Relaxed surfaces of Tb2Co3Ge5 (Ibam)

Miller indices refer to the conventional cell with roughly a = 9.6 Å, b = 11.4 Å, c = 5.7 Å. A slab's termination, or an adsorbate's site, needn't be the most stable one. Unless it was free, the lattice is the bulk crystal's, which may come from another functional.

A (010) slab (12 Co, 20 Ge and 8 Tb atoms, net moment 0.5 μB), relaxed in PBEsol:
40
Lattice="5.6976 0 0 0 9.5817 0 0 0 27.5087" pbc="T T F"
Ge 1.424 0 8.022
Ge 4.273 0 8.022
Co 0 1.347 9.261
Co 2.849 8.235 9.261
Tb 2.849 2.372 9.397
Tb 0 7.21 9.397
Ge 0 3.553 9.725
Ge 2.849 6.029 9.725
Ge 1.424 0 10.684
Ge 4.273 0 10.684
Co 1.424 4.791 11.052
Co 4.273 4.791 11.052
Ge 2.849 3.175 12.071
Ge 0 6.406 12.071
Co 2.849 0.916 12.36
Tb 0 2.216 12.361
Tb 2.849 7.366 12.361
Co 0 8.666 12.36
Ge 1.424 4.791 13.538
Ge 4.273 4.791 13.538
Ge 1.424 0 13.97
Ge 4.273 0 13.97
Tb 2.849 2.575 15.148
Co 0 3.875 15.149
Co 2.849 5.707 15.149
Tb 0 7.007 15.148
Ge 0 1.616 15.438
Ge 2.849 7.966 15.438
Co 1.424 0 16.457
Co 4.273 0 16.457
Ge 1.424 4.791 16.825
Ge 4.273 4.791 16.825
Ge 2.849 1.238 17.784
Ge 0 8.343 17.784
Tb 0 2.419 18.112
Tb 2.849 7.163 18.112
Co 2.849 3.444 18.248
Co 0 6.138 18.248
Ge 1.424 4.791 19.487
Ge 4.273 4.791 19.487

A (101) slab (18 Co, 30 Ge and 12 Tb atoms, net moment 1.3 μB), relaxed in PBEsol:
60
Lattice="8.0191 0 0 -0.2707 8.0146 0 0 0 29.051" pbc="T T F"
Ge 0.965 2.724 8.013
Co 4.051 6.526 8.089
Ge 1.78 6.873 8.145
Ge 6.529 2.296 8.293
Ge 4.356 4.349 8.441
Tb 7.23 5.225 8.488
Ge 5.949 7.77 8.503
Co 0.459 0.505 8.619
Tb 3.541 1.461 8.585
Co 2.071 4.59 8.843
Co 5.512 3.371 10.255
Ge 1.711 0.187 10.532
Tb 4.039 6.505 10.688
Ge 5.747 1.144 10.761
Ge 3.224 3.581 10.785
Ge 1.107 5.644 10.768
Co 7.17 7.434 10.815
Tb 0.344 2.644 10.975
Ge 6.499 5.186 11.299
Co 3.511 1.335 11.452
Co 2.259 4.699 12.591
Ge 7.164 0.63 12.908
Tb 5.331 3.222 13.215
Ge 4.596 0.279 13.291
Ge 2.385 2.419 13.293
Ge 0.053 4.651 13.3
Co 6.25 6.402 13.32
Tb 1.39 7.434 13.406
Ge 4.001 5.709 13.667
Co 0.116 2.404 13.964
Co 3.584 1.423 15.087
Ge 7.448 6.132 15.384
Tb 2.04 4.408 15.645
Co 5.198 5.44 15.731
Tb 6.388 0.605 15.836
Ge 1.315 1.408 15.758
Ge 7.124 3.548 15.76
Ge 3.376 7.19 15.751
Ge 4.555 3.198 16.143
Co 1.171 7.143 16.46
Co 0.19 2.493 17.599
Ge 4.95 6.656 17.752
Tb 3.356 1.184 18.076
Co 4.278 4.408 18.236
Ge 0.476 0.247 18.266
Ge 5.972 2.683 18.29
Ge 2.323 6.198 18.283
Tb 7.409 5.336 18.363
Ge 1.989 3.641 18.519
Co 6.208 0.457 18.796
Co 1.358 7.252 20.208
Co 3.242 3.322 20.432
Tb 0.159 2.366 20.466
Ge 5.5 4.072 20.548
Tb 4.219 6.616 20.563
Ge 7.093 7.493 20.61
Ge 5.191 1.531 20.758
Ge 1.649 4.968 20.906
Ge 2.735 1.104 21.038
Co 7.397 5.316 20.962

A (011) slab (18 Co, 30 Ge and 12 Tb atoms, net moment 1.1 μB), relaxed in PBEsol:
60
Lattice="8.0191 0 0 -2.2948 7.6838 0 0 0 30.4392" pbc="T T F"
Ge 4.608 2.573 7.887
Ge 3.845 6.594 8.087
Tb 1.499 1.984 8.446
Co 3.28 4.436 8.55
Ge 1.123 5.179 8.762
Co 6.197 1.084 8.95
Ge 4.004 0.603 9.468
Tb 6.256 4.45 9.487
Co -0.063 6.925 9.68
Ge 5.757 7.389 9.687
Ge 3.617 3.1 10.359
Ge -0.462 2.168 10.592
Co 1.375 3.602 10.66
Tb 3.199 6.262 10.947
Co 5.331 1.85 11.392
Ge 0.322 5.582 11.475
Co 6.085 6.166 11.78
Tb 2.194 0.982 11.942
Ge 5.103 4.122 12.231
Ge 7.311 0.445 12.544
Ge 2.511 4.007 12.774
Ge 4.721 0.382 13.151
Tb -0.398 3.421 13.381
Co 1.457 6.011 13.511
Ge -0.803 6.509 13.881
Co 4.473 2.626 13.965
Tb 4.334 5.929 14.507
Co 0.453 0.82 14.626
Ge 2.232 2.271 14.715
Ge 6.253 1.311 15.036
Ge 1.689 4.721 15.403
Ge 5.71 3.76 15.724
Co -0.531 5.212 15.813
Tb 3.608 0.102 15.932
Co 3.469 3.406 16.475
Ge -1.569 7.207 16.558
Co 6.485 0.02 16.928
Tb 0.321 2.61 17.059
Ge 3.221 5.649 17.288
Ge 5.431 2.024 17.665
Ge 0.631 5.586 17.895
Ge 2.839 1.91 18.208
Tb 5.748 5.05 18.497
Co -0.438 7.55 18.66
Ge 7.62 0.45 18.964
Co 2.611 4.182 19.047
Tb 2.448 7.453 19.492
Co 6.567 2.429 19.779
Ge 0.384 3.863 19.847
Ge 4.325 2.931 20.08
Ge -0.11 6.327 20.753
Co 5.71 6.79 20.759
Tb 1.686 1.581 20.952
Ge 3.938 5.429 20.972
Co 1.745 4.948 21.49
Ge 6.819 0.852 21.677
Co 4.662 1.596 21.889
Tb 6.443 4.047 21.993
Ge 1.802 7.122 22.352
Ge 3.334 3.459 22.552

A (121) slab (18 Co, 30 Ge and 12 Tb atoms, net moment 1.5 μB), relaxed in PBEsol:
60
Lattice="8.0191 0 0 -3.7002 10.5157 0 0 0 26.6393" pbc="T T F"
Tb 4.925 2.494 8.076
Tb -2.194 10.279 8.113
Ge -0.213 2.208 8.252
Ge 0.981 10.03 8.507
Ge -2.327 7.372 8.722
Ge 2.244 2.439 8.967
Co 2.727 4.724 9.143
Co 6.716 0.397 9.156
Co -0.233 8.285 9.314
Ge 1.469 6.734 9.447
Ge 4.978 5.044 9.463
Ge 3.842 8.904 9.911
Co 6.544 3.343 10.044
Co 3.134 0.59 10.122
Ge 0.692 4.189 10.16
Co 3.598 6.674 10.608
Ge 5.339 1.364 10.69
Ge -1.703 9.171 10.812
Tb 0.376 1.179 11.263
Tb -1.248 6.235 11.426
Tb 1.409 8.966 11.501
Tb 3.458 3.555 11.611
Ge 1.708 5.988 12.084
Ge 6.361 3.291 12.442
Co 4.566 8.551 12.36
Ge 3.137 0.601 12.523
Co 0.591 3.913 12.515
Ge 4.257 6.223 12.841
Co 5.323 1.255 12.986
Ge -1.234 8.676 13.283
Ge 3.335 10.32 13.356
Co 0.478 7.226 13.653
Ge 1.544 2.258 13.799
Co 5.21 4.568 14.124
Ge 2.665 7.88 14.116
Ge -0.56 5.19 14.197
Co -2.464 10.446 14.28
Ge 4.094 2.493 14.555
Tb 2.344 4.926 15.028
Tb 0.692 10.03 15.138
Tb 7.05 2.246 15.213
Tb 5.425 7.302 15.376
Ge 3.804 9.826 15.827
Ge 0.463 7.117 15.95
Co 2.203 1.807 16.032
Ge 5.11 4.292 16.48
Co 2.667 7.891 16.517
Co -0.742 5.138 16.595
Ge -1.741 10.093 16.728
Ge 4.333 1.747 17.192
Ge 0.824 3.437 17.176
Co 6.034 0.196 17.326
Co 3.075 3.757 17.496
Co -0.915 8.084 17.484
Ge 3.557 6.042 17.672
Ge 0.109 1.109 17.917
Ge 1.121 8.966 18.132
Ge -2.004 6.273 18.387
Tb 4.295 8.718 18.526
Tb 0.877 5.987 18.564
